Relaxed structures: Fm-3m Pt(110) on Pnma PbCl2(001)

10 cells of Pt(110) on 3 of PbCl2(001), with [001] along [100]; the film is strained by −2.5% and −3.9% in the plane and +6.2% along its normal. The learned potential PET-MAD placed the film on the substrate, for up to three pairs of terminations. DFT then relaxed up to 6 Å on each side of the interface, with the rest of the substrate held and the rest of the film rigid, and the same atoms of each slab alone.

The interface (Cl48Pb24Pt90), relaxed in r2SCAN+rVV10:
162
Lattice="0 7.5669 0 -13.5719 0 0 0 0 43.2" pbc="T T F"
Cl -10.181 7.47 6.5
Cl -5.657 7.47 6.5
Cl -1.133 7.47 6.5
Cl -12.44 2.604 7.154
Cl -7.916 2.604 7.154
Cl -3.392 2.604 7.154
Pb -12.443 5.754 7.256
Pb -7.919 5.754 7.256
Pb -3.395 5.754 7.256
Pb -10.179 1.765 8.688
Pb -5.655 1.765 8.688
Pb -1.131 1.765 8.688
Cl -10.182 4.725 8.692
Cl -5.658 4.725 8.692
Cl -1.134 4.725 8.692
Cl -12.44 7.31 9.477
Cl -7.916 7.31 9.477
Cl -3.392 7.31 9.477
Cl -12.44 3.644 11.09
Cl -7.915 3.644 11.09
Cl -3.392 3.644 11.09
Pb -10.179 5.584 11.669
Pb -5.655 5.584 11.669
Pb -1.131 5.584 11.669
Cl -10.179 1.077 11.867
Cl -5.655 1.077 11.867
Cl -1.131 1.077 11.867
Cl -12.441 6.49 13.225
Cl -7.917 6.49 13.225
Cl -3.393 6.49 13.225
Pb -12.441 1.983 13.422
Pb -7.917 1.983 13.422
Pb -3.393 1.983 13.422
Cl -10.179 3.947 14.014
Cl -5.655 3.947 14.014
Cl -1.131 3.947 14.014
Cl -10.179 0.163 15.604
Cl -5.655 0.163 15.604
Cl -1.131 0.163 15.604
Pb -12.441 5.766 16.197
Pb -7.917 5.766 16.197
Pb -3.393 5.766 16.197
Cl -12.441 2.707 16.394
Cl -7.917 2.707 16.394
Cl -3.393 2.707 16.394
Cl -10.179 4.86 17.752
Cl -5.655 4.86 17.752
Cl -1.131 4.86 17.752
Pb -10.179 1.801 17.95
Pb -5.655 1.801 17.95
Pb -1.131 1.801 17.95
Cl -12.557 7.393 18.513
Cl -7.916 7.393 18.547
Cl -3.277 7.392 18.514
Cl -7.915 3.491 19.881
Cl -12.505 3.803 20.149
Cl -3.329 3.803 20.15
Pb -1.132 5.675 20.485
Pb -10.094 5.483 20.633
Pb -5.742 5.482 20.631
Cl -10.439 0.788 20.936
Cl -5.392 0.788 20.937
Cl -1.13 0.849 21.358
Cl -7.917 6.127 22.24
Pb -7.913 1.261 22.661
Cl -1.128 3.993 22.824
Pb -12.338 2.154 22.909
Pb -3.491 2.154 22.908
Cl -9.683 3.557 22.865
Cl -6.146 3.558 22.865
Cl -11.999 5.995 23.252
Cl -3.828 5.995 23.252
Pt -11.974 0.256 24.856
Pt -3.852 0.256 24.856
Pt -9.266 0.327 25.031
Pt -6.56 0.327 25.03
Pt -1.127 0.315 25.005
Pt -12.019 4.208 25.007
Pt -3.807 4.209 25.007
Pt -9.304 4.165 25.114
Pt -6.522 4.165 25.114
Pt -1.127 4.202 25.162
Pt -13.325 2.178 26.307
Pt -10.666 2.189 26.296
Pt -5.16 2.188 26.295
Pt -2.501 2.178 26.307
Pt -7.913 2.19 26.387
Pt -7.913 6.051 26.427
Pt -13.345 6.094 26.501
Pt -10.63 6.069 26.484
Pt -5.196 6.069 26.484
Pt -2.481 6.094 26.501
Pt -9.27 4.09 27.841
Pt -6.555 4.09 27.841
Pt -11.976 0.384 27.9
Pt -9.266 0.369 27.931
Pt -6.56 0.369 27.931
Pt -3.85 0.384 27.9
Pt -1.127 0.395 27.932
Pt -11.99 4.092 27.852
Pt -3.836 4.092 27.852
Pt -1.127 4.092 27.861
Pt -13.338 2.244 29.358
Pt -10.63 2.249 29.357
Pt -7.913 2.245 29.361
Pt -5.196 2.249 29.357
Pt -2.488 2.244 29.358
Pt -13.336 6.017 29.366
Pt -10.628 6.009 29.351
Pt -7.913 6.006 29.361
Pt -5.198 6.009 29.351
Pt -2.49 6.017 29.366
Pt -11.985 0.347 30.827
Pt -9.271 0.347 30.827
Pt -6.556 0.347 30.827
Pt -3.842 0.347 30.827
Pt -1.128 0.347 30.827
Pt -11.985 4.131 30.827
Pt -9.271 4.131 30.827
Pt -6.556 4.131 30.827
Pt -3.842 4.131 30.827
Pt -1.128 4.131 30.827
Pt -13.342 2.24 32.298
Pt -10.627 2.24 32.298
Pt -7.913 2.24 32.298
Pt -5.199 2.24 32.298
Pt -2.484 2.24 32.298
Pt -13.342 6.024 32.298
Pt -10.627 6.024 32.298
Pt -7.913 6.024 32.298
Pt -5.199 6.024 32.298
Pt -2.484 6.024 32.298
Pt -11.983 0.349 33.794
Pt -9.269 0.349 33.794
Pt -6.555 0.349 33.794
Pt -3.84 0.349 33.794
Pt -1.126 0.349 33.794
Pt -11.983 4.133 33.794
Pt -9.269 4.133 33.794
Pt -6.555 4.133 33.794
Pt -3.84 4.133 33.794
Pt -1.126 4.133 33.794
Pt -13.338 2.24 35.316
Pt -10.624 2.24 35.316
Pt -7.91 2.24 35.316
Pt -5.195 2.24 35.316
Pt -2.481 2.24 35.316
Pt -13.338 6.024 35.316
Pt -10.624 6.024 35.316
Pt -7.91 6.024 35.316
Pt -5.195 6.024 35.316
Pt -2.481 6.024 35.316
Pt -11.977 0.349 36.648
Pt -9.263 0.349 36.648
Pt -6.549 0.349 36.648
Pt -3.834 0.349 36.648
Pt -1.12 0.349 36.648
Pt -11.977 4.132 36.648
Pt -9.263 4.132 36.648
Pt -6.549 4.132 36.648
Pt -3.834 4.132 36.648
Pt -1.12 4.132 36.648

The strained slab of Fm-3m Pt(110) alone (Pt90), relaxed in r2SCAN+rVV10:
90
Lattice="0 7.5669 0 -13.5719 0 0 0 0 25.6" pbc="T T F"
Pt -11.983 0.335 7.049
Pt -9.269 0.335 7.049
Pt -6.554 0.335 7.049
Pt -3.84 0.335 7.049
Pt -1.125 0.335 7.049
Pt -11.983 4.118 7.049
Pt -9.269 4.118 7.049
Pt -6.554 4.118 7.049
Pt -3.84 4.118 7.049
Pt -1.125 4.118 7.049
Pt -13.341 2.226 8.377
Pt -10.626 2.226 8.377
Pt -7.912 2.226 8.377
Pt -5.198 2.226 8.377
Pt -2.483 2.226 8.377
Pt -13.341 6.01 8.377
Pt -10.626 6.01 8.377
Pt -7.912 6.01 8.377
Pt -5.198 6.01 8.377
Pt -2.483 6.01 8.377
Pt -11.984 0.334 9.881
Pt -9.27 0.334 9.881
Pt -6.556 0.334 9.881
Pt -3.841 0.334 9.881
Pt -1.127 0.334 9.881
Pt -11.984 4.118 9.881
Pt -9.27 4.118 9.881
Pt -6.556 4.118 9.881
Pt -3.841 4.118 9.881
Pt -1.127 4.118 9.881
Pt -13.342 2.226 11.34
Pt -10.628 2.226 11.34
Pt -7.913 2.226 11.34
Pt -5.199 2.226 11.34
Pt -2.484 2.226 11.34
Pt -13.342 6.01 11.34
Pt -10.628 6.01 11.34
Pt -7.913 6.01 11.34
Pt -5.199 6.01 11.34
Pt -2.484 6.01 11.34
Pt -11.985 0.335 12.802
Pt -9.271 0.335 12.802
Pt -6.556 0.335 12.802
Pt -3.842 0.335 12.802
Pt -1.127 0.335 12.802
Pt -11.985 4.118 12.802
Pt -9.271 4.118 12.802
Pt -6.556 4.118 12.802
Pt -3.842 4.118 12.802
Pt -1.127 4.118 12.802
Pt -13.341 2.227 14.273
Pt -10.627 2.227 14.273
Pt -7.913 2.227 14.273
Pt -5.198 2.227 14.273
Pt -2.484 2.227 14.273
Pt -13.341 6.011 14.273
Pt -10.627 6.011 14.273
Pt -7.913 6.011 14.273
Pt -5.198 6.011 14.273
Pt -2.484 6.011 14.273
Pt -11.983 0.336 15.769
Pt -9.269 0.336 15.769
Pt -6.554 0.336 15.769
Pt -3.84 0.336 15.769
Pt -1.126 0.336 15.769
Pt -11.983 4.12 15.769
Pt -9.269 4.12 15.769
Pt -6.554 4.12 15.769
Pt -3.84 4.12 15.769
Pt -1.126 4.12 15.769
Pt -13.338 2.227 17.29
Pt -10.624 2.227 17.29
Pt -7.91 2.227 17.29
Pt -5.195 2.227 17.29
Pt -2.481 2.227 17.29
Pt -13.338 6.011 17.29
Pt -10.624 6.011 17.29
Pt -7.91 6.011 17.29
Pt -5.195 6.011 17.29
Pt -2.481 6.011 17.29
Pt -11.977 0.336 18.624
Pt -9.263 0.336 18.624
Pt -6.549 0.336 18.624
Pt -3.834 0.336 18.624
Pt -1.12 0.336 18.624
Pt -11.977 4.119 18.624
Pt -9.263 4.119 18.624
Pt -6.549 4.119 18.624
Pt -3.834 4.119 18.624
Pt -1.12 4.119 18.624
